Relaxed surfaces of Nb3Rh7 (Cmmm)

Miller indices refer to the conventional cell with roughly a = 19.5 Å, b = 3.9 Å, c = 3.9 Å. A slab's termination, or an adsorbate's site, needn't be the most stable one. Unless it was free, the lattice is the bulk crystal's, which may come from another functional.

A (511) slab (15 Nb and 35 Rh atoms), relaxed in r2SCAN+rVV10:
50
Lattice="5.4452 0 0 1.418 11.9789 0 0 0 23.9347" pbc="T T F"
Rh 1.306 0.846 7.48
Rh 4.013 0.84 7.479
Nb 5.41 3.086 7.516
Rh 2.666 3.24 7.507
Rh 5.485 8.037 7.534
Rh 2.737 8.051 7.535
Rh 1.363 10.398 7.516
Rh 4.226 5.541 7.617
Nb 1.477 5.771 7.638
Nb 4.112 10.425 7.62
Nb 2.663 1.549 9.504
Nb 1.364 8.873 9.584
Rh 5.401 1.703 9.713
Rh 1.32 4.108 9.742
Rh 4.083 8.886 9.733
Rh 2.72 11.269 9.735
Rh 5.464 11.277 9.731
Rh 2.716 6.5 9.761
Rh 5.45 6.501 9.756
Nb 4.044 4.234 9.856
Nb 5.38 0.018 11.925
Rh 2.659 0.156 11.933
Rh 2.719 9.711 11.945
Rh 5.445 9.719 11.934
Rh 4.068 2.542 12.002
Nb 1.347 2.68 12.01
Rh 2.7 4.958 12.001
Rh 5.426 4.966 11.99
Rh 1.35 7.338 11.967
Nb 4.073 7.338 11.967
Nb 4.101 10.442 14.079
Rh 1.326 0.995 14.222
Rh 2.681 3.4 14.203
Rh 5.425 3.408 14.2
Rh 4.062 5.79 14.202
Rh 2.695 8.176 14.179
Rh 5.429 8.177 14.173
Rh 1.38 10.569 14.193
Nb 4.064 1.149 14.43
Nb 1.336 5.803 14.351
Nb 4.033 4.251 16.315
Nb 1.223 8.906 16.297
Rh 3.919 9.135 16.317
Rh 1.337 4.279 16.418
Rh 2.66 6.639 16.401
Rh 5.408 6.625 16.4
Rh 5.479 11.437 16.428
Nb 2.735 11.59 16.419
Rh 2.714 1.858 16.456
Rh 5.421 1.852 16.455

A (311) slab (15 Nb and 35 Rh atoms), relaxed in r2SCAN+rVV10:
50
Lattice="5.4452 0 0 -1.3272 10.6699 0 0 0 26.9832" pbc="T T F"
Nb 0.217 3.502 7.664
Rh 2.991 3.699 7.664
Rh 1.394 1.346 7.98
Rh 4.087 1.309 8.016
Rh 4.103 9.65 8.505
Nb 1.42 9.701 8.598
Rh -0.032 7.368 8.992
Rh 2.686 7.373 8.971
Rh 1.286 5.018 9.438
Nb 4.03 5.179 9.502
Nb 2.731 2.43 9.87
Rh 0.013 2.61 10.022
Rh 1.335 0.251 10.502
Rh 4.078 0.268 10.513
Nb 4.067 8.554 10.847
Rh 1.347 8.595 10.981
Rh -0.031 6.278 11.503
Rh 2.686 6.274 11.501
Rh 4.042 3.934 11.962
Nb 1.321 4.078 12.017
Nb -0.003 1.39 12.499
Rh 2.713 1.544 12.498
Rh -0.012 9.851 12.991
Rh 2.704 9.865 12.994
Nb 1.327 7.544 13.492
Rh 4.05 7.544 13.492
Rh -0.05 5.223 13.989
Rh 2.667 5.237 13.992
Rh 1.269 2.874 14.485
Nb 3.985 3.028 14.485
Nb 2.66 0.34 14.966
Rh -0.06 0.484 15.021
Rh -0.031 8.814 15.482
Rh 2.686 8.81 15.48
Rh 1.308 6.493 16.002
Nb 4.033 6.534 16.137
Rh -0.096 4.15 16.47
Rh 2.647 4.167 16.482
Rh 3.968 1.808 16.962
Nb 1.251 1.988 17.113
Nb 4.07 9.909 17.481
Rh 1.368 10.07 17.545
Rh -0.032 7.714 18.013
Rh 2.687 7.72 17.991
Nb 1.235 5.387 18.386
Rh 3.996 5.437 18.478
Rh -0.105 3.109 18.967
Rh 2.588 3.072 19.003
Rh 0.991 0.719 19.319
Nb 3.765 0.916 19.32

A (711) slab (18 Nb and 42 Rh atoms), relaxed in r2SCAN+rVV10 with the first 24 atoms held:
60
Lattice="5.4452 0 0 -1.2818 13.7101 0 0 0 26.2403" pbc="T T F"
Rh 0.023 13.243 10.912
Nb 2.745 13.354 11.02
Rh -0.045 1.897 11.305
Rh 2.677 1.901 11.309
Nb 1.327 4.249 11.685
Rh 4.05 4.249 11.685
Rh -0.023 6.597 12.062
Rh 2.7 6.601 12.065
Nb 4.073 8.854 12.35
Rh 1.35 8.966 12.458
Rh 2.723 11.35 12.87
Nb 0 11.462 12.978
Rh 2.654 0.005 13.262
Rh 5.377 0.009 13.266
Rh 1.305 2.357 13.643
Nb 4.027 2.357 13.643
Rh -0.045 4.709 14.023
Rh 2.677 4.705 14.019
Nb 1.327 6.962 14.307
Rh 4.05 7.074 14.415
Rh -0.023 9.458 14.827
Nb 2.7 9.57 14.935
Rh 1.35 11.827 15.224
Rh 4.073 11.823 15.22
Rh -0.003 5.821 7.501
Rh 2.69 5.816 7.498
Rh 4.053 8.05 7.827
Nb 1.348 7.993 7.912
Rh -0.019 10.41 8.152
Rh 2.684 10.409 8.161
Nb 4.096 12.606 8.536
Rh 1.35 12.77 8.567
Rh 4.183 1.313 9.042
Nb 1.425 1.547 9.103
Rh 0.008 3.785 9.393
Rh 2.688 3.787 9.386
Nb 4.07 6.151 9.629
Rh 1.347 6.127 9.753
Rh -0.021 8.508 10.133
Rh 2.706 8.52 10.135
Nb 1.323 10.783 10.284
Rh 4.066 10.891 10.494
Rh 4 0.461 15.602
Nb 1.278 0.444 15.75
Rh -0.081 2.817 15.97
Rh 2.637 2.814 15.961
Nb 4.065 5.062 16.246
Rh 1.35 5.179 16.33
Rh 2.713 7.549 16.838
Nb 0.043 7.71 16.968
Rh 1.4 9.923 17.14
Rh 4.076 9.879 17.127
Nb 2.69 12.325 17.448
Rh -0.012 12.309 17.536
Rh 2.596 0.932 17.91
Rh 5.34 0.924 17.906
Nb 1.163 3.152 18.164
Rh 3.78 3.51 18.261
Rh -0.053 5.667 18.573
Nb 2.466 5.892 18.619

A (711) slab (18 Nb and 42 Rh atoms), relaxed in r2SCAN+rVV10:
60
Lattice="5.4452 0 0 -1.2818 13.7101 0 0 0 26.1129" pbc="T T F"
Rh 1.374 3.354 7.522
Nb 4.065 3.371 7.692
Rh -0.008 5.699 7.84
Rh 2.744 5.687 7.837
Rh 4.071 8.002 8.198
Nb 1.354 7.999 8.313
Rh -0.014 10.412 8.544
Rh 2.699 10.392 8.543
Nb 4.079 12.587 8.944
Rh 1.369 12.769 8.951
Rh 4.226 1.352 9.347
Nb 1.478 1.527 9.278
Rh 0.006 3.785 9.785
Rh 2.736 3.795 9.786
Nb 4.094 6.163 9.977
Rh 1.354 6.149 10.154
Rh -0.016 8.502 10.535
Rh 2.724 8.506 10.529
Nb 1.345 10.763 10.648
Rh 4.078 10.867 10.897
Rh -0.017 13.255 11.283
Nb 2.701 13.342 11.464
Rh -0.037 1.897 11.692
Rh 2.659 1.889 11.668
Rh 4.042 4.257 12.092
Nb 1.301 4.236 12.166
Rh -0.022 6.594 12.461
Rh 2.711 6.596 12.452
Nb 4.053 8.842 12.828
Rh 1.341 8.983 12.843
Rh 2.731 11.334 13.27
Nb 0.019 11.474 13.285
Rh 2.643 0.011 13.66
Rh 5.376 0.012 13.652
Nb 4.054 2.371 13.947
Rh 1.313 2.35 14.021
Rh -0.054 4.709 14.421
Rh 2.695 4.717 14.445
Nb 1.371 6.975 14.649
Rh 4.089 7.061 14.83
Rh -0.006 9.449 15.216
Nb 2.728 9.553 15.465
Rh 1.348 11.811 15.584
Rh 4.089 11.814 15.577
Rh 4 0.458 15.959
Nb 1.26 0.444 16.136
Rh -0.096 2.822 16.327
Rh 2.618 2.811 16.327
Nb 3.877 5.079 16.835
Rh 1.128 5.254 16.766
Rh 2.704 7.548 17.162
Nb -0.007 7.729 17.169
Rh 1.373 9.924 17.57
Rh 4.086 9.904 17.568
Nb 2.718 12.317 17.8
Rh 0.002 12.314 17.915
Rh -0.083 0.907 18.273
Rh 2.611 0.919 18.276
Nb 1.289 3.235 18.421
Rh 3.98 3.253 18.59

A (911) slab (18 Nb and 42 Rh atoms), relaxed in r2SCAN+rVV10:
60
Lattice="5.4452 0 0 1.4634 15.7245 0 0 0 24.6535" pbc="T T F"
Rh 2.693 5.071 7.49
Rh 5.431 5.08 7.487
Nb 1.61 13.77 7.815
Rh 4.12 13.931 7.902
Rh 4.053 7.264 8.11
Nb 1.336 7.16 8.157
Rh 4.275 0.285 8.488
Nb 1.464 0.682 8.616
Rh 2.639 9.537 8.737
Rh 5.403 9.587 8.758
Rh 2.72 2.811 9.095
Rh 5.455 2.795 9.107
Nb 3.987 11.697 9.223
Rh 1.316 11.881 9.344
Nb 4.076 5.15 9.648
Rh 1.337 5.099 9.75
Rh 2.718 14.143 10.187
Nb 5.439 14.212 10.317
Rh 2.703 7.423 10.445
Rh 5.427 7.435 10.453
Rh 2.697 0.699 10.831
Rh 5.416 0.7 10.842
Nb 1.333 9.619 10.949
Rh 4.055 9.733 11.106
Nb 1.307 2.952 11.364
Rh 4.047 2.991 11.471
Rh 5.474 11.992 11.834
Nb 2.765 12.113 11.937
Rh 2.704 5.283 12.082
Rh 5.436 5.274 12.102
Rh 1.382 14.325 12.552
Rh 4.114 14.316 12.572
Nb 4.053 7.486 12.716
Rh 1.344 7.607 12.82
Rh 1.308 0.883 13.182
Nb 4.047 0.923 13.29
Rh 2.762 9.866 13.547
Nb 5.485 9.98 13.704
Rh 2.657 3.175 13.822
Rh 5.384 3.174 13.811
Rh 1.391 12.164 14.201
Rh 4.115 12.176 14.208
Nb 1.378 5.387 14.337
Rh 4.1 5.456 14.467
Rh 5.481 14.5 14.904
Nb 2.741 14.449 15.006
Rh 5.502 7.718 15.309
Nb 2.831 7.902 15.431
Rh 5.345 1.08 15.546
Rh 2.635 1.064 15.559
Rh 1.415 10.012 15.896
Rh 4.179 10.062 15.916
Nb 3.891 3.192 16.037
Rh 1.079 3.589 16.165
Rh 2.765 12.335 16.544
Nb 5.482 12.439 16.497
Rh 2.697 5.668 16.751
Nb 5.207 5.829 16.839
Rh 1.386 14.519 17.167
Rh 4.125 14.528 17.163

A (531) slab (27 Nb and 63 Rh atoms), relaxed in r2SCAN+rVV10:
90
Lattice="10.7521 0 0 3.4067 11.6471 0 0 0 24.2159" pbc="T T F"
Rh 5.399 4.856 7.525
Rh 10.309 7.01 7.52
Rh 4.546 9.411 7.514
Rh 6.061 0.083 7.618
Rh 8.592 1.317 7.582
Rh 11.057 2.512 7.582
Rh 2.815 3.661 7.551
Nb 7.998 5.733 7.61
Nb 12.812 8.282 7.696
Nb 6.962 10.541 7.665
Nb 11.437 4.864 8.545
Rh 3.113 6.121 8.529
Nb 5.474 7.307 8.476
Rh 1.487 0.218 8.593
Nb 6.554 2.46 8.595
Rh 8.932 3.729 8.598
Rh 8.044 8.28 8.576
Rh 10.669 9.498 8.592
Rh 13.111 10.69 8.614
Rh 3.927 1.366 8.653
Nb 10.073 1.486 9.74
Nb 4.131 3.914 9.676
Rh 7.616 0.317 9.799
Rh 1.792 2.65 9.768
Rh 6.793 4.975 9.793
Rh 9.278 6.144 9.796
Rh 11.745 7.312 9.792
Rh 3.493 8.491 9.8
Rh 5.968 9.612 9.813
Nb 8.662 10.752 9.843
Nb 2.764 0.479 10.839
Rh 5.443 1.625 10.942
Rh 10.402 3.934 10.949
Rh 2.112 5.105 10.936
Rh 4.633 6.286 10.924
Nb 12.072 9.757 10.854
Rh 7.926 2.756 10.959
Nb 7.258 7.371 10.98
Rh 9.611 8.562 10.973
Rh 3.823 10.913 10.959
Rh 9.026 0.537 12.108
Rh 0.738 1.713 12.088
Rh 3.255 2.881 12.08
Nb 5.906 3.99 12.087
Rh 8.262 5.188 12.117
Nb 10.729 6.36 12.108
Rh 2.444 7.533 12.099
Nb 4.8 8.731 12.128
Rh 7.451 9.84 12.136
Rh 9.968 11.008 12.128
Rh 11.847 4.159 13.243
Nb 3.448 5.35 13.236
Rh 6.883 1.808 13.257
Rh 6.073 6.435 13.292
Rh 8.594 7.615 13.28
Rh 11.057 8.787 13.267
Rh 13.532 9.965 13.257
Rh 5.263 11.096 13.274
Nb 4.536 0.594 13.377
Nb 9.387 2.964 13.362
Rh 10.436 0.756 14.417
Nb 2.044 1.969 14.373
Rh 4.738 3.109 14.403
Rh 7.213 4.23 14.415
Rh 9.713 5.409 14.424
Rh 12.18 6.576 14.42
Rh 3.913 7.746 14.423
Rh 8.914 10.07 14.448
Nb 6.575 8.807 14.54
Nb 11.386 11.235 14.476
Rh 5.813 0.856 15.623
Rh 8.347 2.03 15.602
Rh 10.79 3.222 15.624
Rh 2.663 4.441 15.64
Rh 12.526 8.992 15.617
Nb 4.152 10.261 15.621
Rh 6.779 11.355 15.563
Nb 5.232 5.413 15.739
Rh 7.593 6.599 15.687
Nb 10.022 7.857 15.67
Nb 8.646 4.439 16.52
Rh 1.239 0.991 16.598
Nb 3.744 2.179 16.551
Nb 2.708 6.988 16.606
Rh 10.401 10.209 16.633
Rh 12.867 11.404 16.634
Rh 6.161 3.31 16.702
Rh 11.149 5.711 16.696
Rh 5.307 7.864 16.691
Rh 7.891 9.059 16.665

A (13 1 1) slab (24 Nb and 56 Rh atoms), relaxed in r2SCAN+rVV10:
80
Lattice="5.4452 0 0 1.5088 20.2564 0 0 0 25.4112" pbc="T T F"
Nb 0.182 1.713 7.613
Rh 2.686 1.881 7.712
Rh 2.739 17.737 7.879
Rh 5.482 17.782 7.907
Rh 1.402 13.002 8.143
Nb 4.158 13.084 8.299
Rh 2.788 8.711 8.459
Rh 5.499 8.715 8.458
Rh 4.313 3.838 8.654
Nb 4.059 19.707 8.69
Rh 6.836 19.889 8.836
Nb 1.51 4.155 8.86
Rh 2.793 15.247 9.081
Rh 5.471 15.265 9.097
Nb 1.414 10.755 9.29
Rh 4.137 10.833 9.33
Rh 2.773 6.205 9.632
Rh 5.515 6.194 9.644
Rh 1.298 1.689 10.03
Nb 1.445 17.316 9.999
Nb 4.012 1.773 10.14
Rh 4.155 17.435 10.164
Rh 2.773 12.912 10.462
Rh 5.513 12.919 10.467
Nb 4.149 8.35 10.635
Rh 1.411 8.36 10.668
Rh 2.74 3.846 11.056
Rh 5.458 3.842 11.054
Nb 4.118 14.988 11.292
Rh 5.523 19.58 11.283
Rh 1.416 15.046 11.516
Nb 2.82 19.637 11.456
Rh 2.777 10.515 11.736
Rh 5.519 10.521 11.75
Nb 1.362 6.009 11.884
Rh 4.103 5.996 12.022
Rh 2.681 1.465 12.396
Rh 5.386 1.469 12.373
Rh 2.804 17.192 12.582
Nb 1.425 12.582 12.744
Nb 5.529 17.269 12.667
Rh 4.15 12.658 12.829
Rh 2.764 8.129 13.016
Rh 5.504 8.125 13.038
Rh 1.342 3.598 13.389
Nb 4.083 3.585 13.528
Rh 4.177 19.335 13.675
Rh 6.88 19.33 13.661
Rh 5.538 14.804 13.895
Nb 4.134 10.214 13.955
Rh 1.431 10.27 14.128
Nb 2.836 14.863 14.119
Rh 2.705 5.748 14.356
Rh 5.433 5.752 14.358
Rh 4.035 1.234 14.743
Nb 1.296 1.244 14.776
Rh 1.441 16.931 14.944
Rh 4.181 16.939 14.949
Rh 2.799 12.416 15.247
Nb 1.433 7.821 15.271
Rh 4.147 7.905 15.381
Nb 5.509 12.534 15.412
Rh 2.672 3.389 15.779
Rh 5.375 3.399 15.767
Rh 2.817 19.017 16.081
Nb 5.54 19.096 16.121
Rh 1.483 14.586 16.314
Rh 4.161 14.603 16.33
Nb 3.936 5.439 16.551
Rh 5.564 9.961 16.575
Nb 2.895 10.144 16.721
Rh 1.133 5.756 16.757
Rh 2.657 0.883 16.952
Rh 5.392 0.879 16.954
Nb 2.796 16.767 17.113
Rh 5.552 16.848 17.268
Rh 1.472 12.068 17.505
Rh 4.215 12.113 17.532
Rh 2.759 7.713 17.699
Nb 5.263 7.881 17.798

A (111) slab (12 Nb and 28 Rh atoms), relaxed in r2SCAN+rVV10:
40
Lattice="5.4452 0 0 1.3726 9.951 0 0 0 25.0341" pbc="T T F"
Rh 3.959 1.63 7.479
Rh 1.253 1.677 7.484
Rh 1.586 5.502 8.094
Nb 4.251 5.72 8.156
Rh 1.316 9.536 8.556
Nb 4.019 9.687 8.562
Nb 2.615 3.27 8.896
Rh 5.316 3.525 9.006
Rh 2.736 7.444 9.473
Rh 5.44 7.445 9.459
Rh 1.286 1.362 10.13
Rh 4.024 1.359 10.119
Rh 4.061 5.334 10.637
Nb 1.346 5.48 10.64
Nb 1.343 9.166 11.13
Rh 4.049 9.182 11.159
Nb 5.372 3.031 11.655
Rh 2.666 3.165 11.679
Rh 2.698 7.077 12.261
Rh 5.396 7.084 12.267
Rh 1.283 1.012 12.773
Rh 4.031 1.005 12.767
Rh 1.316 4.924 13.356
Nb 4.055 5.058 13.379
Rh 1.305 8.858 13.875
Nb 4.011 8.874 13.904
Nb 2.635 2.608 14.394
Rh 5.366 2.755 14.397
Rh 2.696 6.727 14.904
Rh 5.403 6.73 14.915
Rh 1.246 0.644 15.562
Rh 3.987 0.643 15.575
Rh 4.111 4.563 16.029
Nb 1.366 4.819 16.138
Nb 1.335 8.353 16.472
Rh 4.039 8.504 16.478
Nb 5.176 2.369 16.878
Rh 2.395 2.587 16.941
Rh 2.729 6.412 17.55
Rh 5.468 6.459 17.555

A (513) slab (27 Nb and 63 Rh atoms), relaxed in r2SCAN+rVV10:
90
Lattice="10.7521 0 0 3.4527 11.7182 0 0 0 24.1586" pbc="T T F"
Rh 2.218 1.37 7.481
Rh 10.095 6.055 7.505
Rh 3.829 7.142 7.518
Rh 13.106 9.462 7.549
Rh 8.259 0.08 7.571
Rh 6.643 2.404 7.636
Rh 5.325 4.789 7.636
Nb 8.654 8.156 7.644
Nb 11.435 3.608 7.677
Nb 6.836 10.71 7.658
Nb 4.151 2.63 8.468
Rh 2.79 4.881 8.519
Nb 12.15 7.278 8.54
Rh 6.044 8.427 8.542
Rh 10.606 9.534 8.484
Rh 4.572 10.778 8.526
Rh 10.418 1.437 8.583
Rh 9.005 3.747 8.602
Nb 5.991 0.174 8.722
Rh 7.503 6.081 8.695
Nb 4.793 6.22 9.681
Rh 3.534 8.55 9.723
Rh 8.177 9.693 9.738
Nb 12.787 10.853 9.71
Rh 3.295 0.365 9.76
Rh 7.947 1.518 9.778
Rh 1.83 2.668 9.776
Nb 6.6 3.786 9.835
Rh 11.111 5.022 9.766
Rh 9.657 7.35 9.797
Nb 10.065 2.776 10.819
Nb 5.517 9.855 10.774
Rh 0.777 0.448 10.922
Rh 3.971 3.934 10.926
Rh 2.478 6.291 10.906
Rh 11.795 8.62 10.895
Rh 10.362 10.955 10.937
Rh 5.425 1.594 10.982
Rh 8.64 5.108 10.978
Nb 7.286 7.379 10.966
Rh 4.663 7.582 12.029
Rh 3.185 9.918 12.046
Rh 9.049 0.534 12.079
Nb 2.802 1.766 12.073
Rh 7.613 2.868 12.112
Rh 1.47 4.056 12.073
Rh 6.135 5.203 12.13
Nb 10.775 6.393 12.079
Rh 9.328 8.729 12.085
Nb 7.996 11.019 12.086
Rh 6.569 0.619 13.237
Rh 11.189 1.831 13.222
Nb 3.512 5.407 13.193
Rh 12.911 7.677 13.181
Rh 6.827 8.851 13.233
Rh 5.373 11.191 13.176
Rh 9.755 4.165 13.263
Rh 8.32 6.495 13.253
Nb 11.485 10.009 13.34
Nb 5.281 2.93 13.385
Nb 4.198 8.999 14.324
Rh 4.05 0.702 14.399
Nb 8.763 1.932 14.449
Rh 2.621 3.092 14.42
Rh 7.264 4.235 14.436
Rh 11.893 5.435 14.362
Rh 10.44 7.763 14.392
Rh 8.968 10.118 14.382
Rh 13.603 11.267 14.381
Nb 6.005 6.566 14.478
Nb 1.354 0.893 15.436
Rh 3.295 6.704 15.464
Rh 6.226 2.007 15.633
Rh 4.754 4.358 15.616
Nb 9.4 5.507 15.618
Rh 8.008 7.905 15.64
Rh 12.545 9.038 15.556
Rh 11.132 11.348 15.575
Rh 10.945 3.251 15.675
Nb 6.647 10.155 15.69
Nb 3.962 2.076 16.501
Nb 2.144 4.63 16.515
Rh 5.474 7.996 16.522
Nb 10.115 9.177 16.482
Rh 4.155 10.381 16.522
Rh 9.839 0.987 16.588
Rh 8.444 3.323 16.61
Rh 6.969 5.643 16.641
Rh 11.455 6.73 16.654
Rh 8.58 11.415 16.678

A (100) slab (6 Nb and 14 Rh atoms), relaxed in r2SCAN+rVV10:
20
Lattice="3.8342 0 0 0 3.8663 0 0 0 32.4941" pbc="T T F"
Rh 1.917 0 7.459
Nb 0 1.933 7.558
Rh 0 0 9.368
Rh 1.917 1.933 9.361
Rh 1.917 0 11.325
Nb 0 1.933 11.319
Rh 0 0 13.276
Rh 1.917 1.933 13.266
Nb 0 1.933 15.095
Rh 1.917 0 15.245
Rh 1.917 1.933 17.249
Nb 0 0 17.399
Rh 1.917 0 19.228
Rh 0 1.933 19.218
Nb 0 0 21.175
Rh 1.917 1.933 21.169
Rh 1.917 0 23.133
Rh 0 1.933 23.126
Nb 0 0 24.936
Rh 1.917 1.933 25.035
